Relaxed surfaces of Ba3Pd2Te (Pmmn)

Miller indices refer to the conventional cell with roughly a = 4.9 Å, b = 4.6 Å, c = 18.8 Å. A slab's termination, or an adsorbate's site, needn't be the most stable one. Unless it was free, the lattice is the bulk crystal's, which may come from another functional.

A (001) slab (6 Ba, 4 Pd and 2 Te atoms), relaxed in r2SCAN+rVV10:
12
Lattice="4.6238 0 0 0 4.878 0 0 0 31.2001" pbc="T T F"
Te 1.156 3.659 7.912
Ba 3.468 1.22 8.388
Ba 1.156 3.659 11.332
Pd 3.468 1.22 12.086
Pd 3.468 3.659 13.565
Ba 1.156 1.22 14.373
Ba 3.468 3.659 16.827
Pd 1.156 1.22 17.635
Pd 1.156 3.659 19.115
Ba 3.468 1.22 19.868
Ba 1.156 3.659 22.812
Te 3.468 1.22 23.288

A (001) slab with Ba2Te2 beyond the crystal's formula (8 Ba, 4 Pd and 4 Te atoms), relaxed in r2SCAN+rVV10:
16
Lattice="4.6238 0 0 0 4.878 0 0 0 38.2424" pbc="T T F"
Ba 1.156 3.659 8.002
Te 3.468 1.22 8.057
Te 1.156 3.659 11.423
Ba 3.468 1.22 11.634
Ba 1.156 3.659 14.849
Pd 3.468 1.22 15.639
Pd 3.468 3.659 17.084
Ba 1.156 1.22 17.901
Ba 3.468 3.659 20.342
Pd 1.156 1.22 21.159
Pd 1.156 3.659 22.604
Ba 3.468 1.22 23.394
Ba 1.156 3.659 26.608
Te 3.468 1.22 26.82
Ba 3.468 1.22 30.24
Te 1.156 3.659 30.186

A (001) slab (6 Ba, 4 Pd and 2 Te atoms), relaxed in r2SCAN+rVV10:
12
Lattice="4.6238 0 0 0 4.878 0 0 0 31.9157" pbc="T T F"
Ba 3.468 3.659 7.779
Pd 1.156 1.22 8.791
Pd 1.156 3.659 10.06
Ba 3.468 1.22 10.92
Ba 1.156 3.659 14.034
Te 3.468 1.22 14.37
Te 1.156 3.659 17.546
Ba 3.468 1.22 17.882
Ba 1.156 3.659 20.995
Pd 3.468 1.22 21.856
Pd 3.468 3.659 23.125
Ba 1.156 1.22 24.137

A (001) slab with Ba6Pd2 beyond the crystal's formula (18 Ba, 10 Pd and 4 Te atoms, net moment 0.7 μB), relaxed in r2SCAN+rVV10:
32
Lattice="4.878 0 0 0 9.2476 0 0 0 42.9154" pbc="T T F"
Ba 3.659 1.154 7.521
Pd 3.659 1.154 10.402
Ba 1.22 3.3 10.78
Ba 1.22 8.257 10.78
Ba 3.659 5.78 13.438
Ba 3.659 1.155 13.493
Pd 1.22 3.491 14.071
Pd 1.22 8.067 14.075
Pd 3.659 3.495 15.683
Pd 3.659 8.063 15.686
Ba 1.22 1.158 16.425
Ba 1.22 5.777 16.441
Ba 3.659 3.47 19.539
Ba 3.659 8.089 19.524
Te 1.22 1.155 19.853
Te 1.22 5.78 19.872
Te 3.659 8.091 23.043
Te 3.659 3.469 23.063
Ba 1.22 1.154 23.377
Ba 1.22 5.782 23.391
Ba 3.659 3.466 26.49
Ba 3.659 8.094 26.475
Pd 1.22 1.129 27.232
Pd 1.22 5.808 27.23
Pd 3.659 1.132 28.844
Pd 3.659 5.804 28.841
Ba 1.22 3.469 29.422
Ba 1.22 8.092 29.477
Ba 3.659 1.323 32.135
Ba 3.659 5.615 32.135
Pd 1.22 3.469 32.513
Ba 1.22 3.47 35.395

A (001) slab with Ba8Pd6 beyond the crystal's formula (20 Ba, 14 Pd and 4 Te atoms, net moment 0.8 μB), relaxed in r2SCAN+rVV10:
38
Lattice="4.6238 0 0 0 9.7561 0 0 0 42.9154" pbc="T T F"
Ba 1.156 3.36 7.803
Ba 1.156 8.836 7.804
Pd 3.468 1.22 8.685
Pd 3.468 3.563 10.151
Pd 3.468 8.633 10.151
Ba 1.156 6.098 10.853
Ba 1.156 1.22 11.071
Ba 3.468 3.702 13.401
Ba 3.468 8.494 13.4
Pd 1.156 6.098 14.123
Pd 1.156 1.22 14.223
Pd 1.156 3.677 15.671
Pd 1.156 8.519 15.67
Ba 3.468 1.219 16.436
Ba 3.468 6.098 16.442
Ba 1.156 3.659 19.527
Ba 1.156 8.536 19.529
Te 3.468 1.219 19.867
Te 3.468 6.098 19.87
Te 1.156 3.658 23.045
Te 1.156 8.537 23.048
Ba 3.468 1.22 23.386
Ba 3.468 6.097 23.388
Ba 1.156 3.658 26.473
Ba 1.156 8.537 26.479
Pd 3.468 1.237 27.245
Pd 3.468 6.079 27.244
Pd 3.468 8.536 28.692
Pd 3.468 3.658 28.792
Ba 1.156 1.262 29.515
Ba 1.156 6.055 29.515
Ba 3.468 8.536 31.844
Ba 3.468 3.658 32.063
Pd 1.156 1.123 32.765
Pd 1.156 6.193 32.765
Pd 1.156 8.536 34.231
Ba 3.468 0.92 35.112
Ba 3.468 6.396 35.112

A (001) slab with Ba2 beyond the crystal's formula (8 Ba, 4 Pd and 2 Te atoms, net moment 0.6 μB), relaxed in r2SCAN+rVV10:
14
Lattice="4.6238 0 0 0 4.878 0 0 0 36.8292" pbc="T T F"
Ba 1.156 1.22 7.857
Ba 3.468 3.659 10.447
Pd 1.156 1.22 10.971
Pd 1.156 3.659 12.637
Ba 3.468 1.22 13.391
Ba 1.156 3.659 16.488
Te 3.468 1.22 16.819
Te 1.156 3.659 20.01
Ba 3.468 1.22 20.341
Ba 1.156 3.659 23.439
Pd 3.468 1.22 24.192
Pd 3.468 3.659 25.859
Ba 1.156 1.22 26.382
Ba 3.468 3.659 28.972
